Relaxed structures from a DFT study of the aqueous cleavage of the Si-Ge bond of SiH2(GeH3)-GeH3 (a cluster model of SiGe) by NH3; 3 further explicit waters

They can include metastable forms and fragments. Learned potentials proposed many of the starting structures.

The reactants' complex (2 Ge, 17 H, 1 N, 3 O and 1 Si atoms, singlet), relaxed in B3LYP-D4 in a continuum of water:
24
pbc="F F F"
Ge -1.026 1.789 -1.755
Si -1.102 -0.562 -1.327
Ge 0.731 -1.687 -2.367
N -1.277 1.354 2.183
O 2.308 -0.934 1.179
O 1.315 1.585 1.363
O 0.35 -2.647 2.093
H -2.049 2.554 -0.888
H 0.377 2.359 -1.461
H -1.346 2.068 -3.239
H -2.38 -1.11 -1.859
H -1.079 -0.817 0.136
H 0.64 -1.563 -3.902
H 2.072 -1.065 -1.922
H 0.753 -3.186 -2.002
H -1.532 0.369 2.285
H -1.914 1.751 1.488
H -1.489 1.81 3.073
H 2.482 -1.094 0.238
H 1.952 -0.007 1.217
H 1.273 1.981 0.479
H 0.35 1.516 1.661
H -0.447 -2.437 1.585
H 1.035 -2.028 1.741

The products' complex (2 Ge, 17 H, 1 N, 3 O and 1 Si atoms, singlet), relaxed in B3LYP-D4 in a continuum of water:
24
pbc="F F F"
Ge 0.924 1.858 -0.997
Si 0.767 0.907 1.202
Ge -0.044 -2.288 -1.485
N 2.632 -0.153 0.765
O -0.773 1.638 1.665
O -2.815 0.881 0.069
O -3.283 -1.744 0.783
H -0.46 1.946 -1.683
H 1.459 3.312 -0.927
H 1.863 1.094 -1.96
H 1.597 1.519 2.27
H 0.249 -0.47 1.361
H -0.491 -3.182 -2.656
H -0.438 -2.953 -0.154
H 1.484 -2.114 -1.531
H 2.917 -0.704 1.58
H 2.539 -0.807 -0.018
H 3.413 0.471 0.543
H -2.079 1.196 0.66
H -0.759 2.6 1.78
H -2.444 0.941 -0.825
H -0.722 -0.914 -1.594
H -3.087 -0.816 0.506
H -2.451 -2.22 0.643

An intermediate (2 Ge, 17 H, 1 N, 3 O and 1 Si atoms, singlet), relaxed in B3LYP-D4 in a continuum of water:
24
pbc="F F F"
Ge 1.327 0.442 -1.552
Si -0.896 -0.346 -1.19
Ge 0.451 -3.253 0.088
N -1.851 1.309 -1.372
O 1.626 -0.992 2.373
O -0.546 2.769 0.694
O -0.365 0.883 2.659
H 2.009 -0.421 -2.63
H 2.141 0.342 -0.251
H 1.317 1.913 -2.02
H -1.57 -1.081 -2.28
H -1.362 -0.634 0.178
H 1.03 -4.18 -1.082
H -1.031 -3.852 -0.004
H 0.087 -2.05 -0.975
H -1.73 1.75 -2.292
H -2.862 1.207 -1.223
H -1.49 1.979 -0.655
H 2.34 -0.579 1.862
H 1.323 -1.737 1.794
H -0.427 2.096 1.411
H 0.35 2.959 0.376
H -0.222 1.268 3.537
H 0.353 0.208 2.555

A reactant or product on its own (1 Ge, 7 H, 1 N and 1 Si atoms, singlet), relaxed in B3LYP-D4 in a continuum of water:
10
pbc="F F F"
N -1.237 -0.689 1.33
Si -0.177 0.549 0.746
Ge 0.914 0.094 -1.343
H -2.087 -0.878 0.798
H -0.82 -1.574 1.621
H -0.975 1.793 0.591
H 0.871 0.769 1.778
H -0.112 -0.119 -2.481
H 1.772 -1.19 -1.262
H 1.851 1.245 -1.778
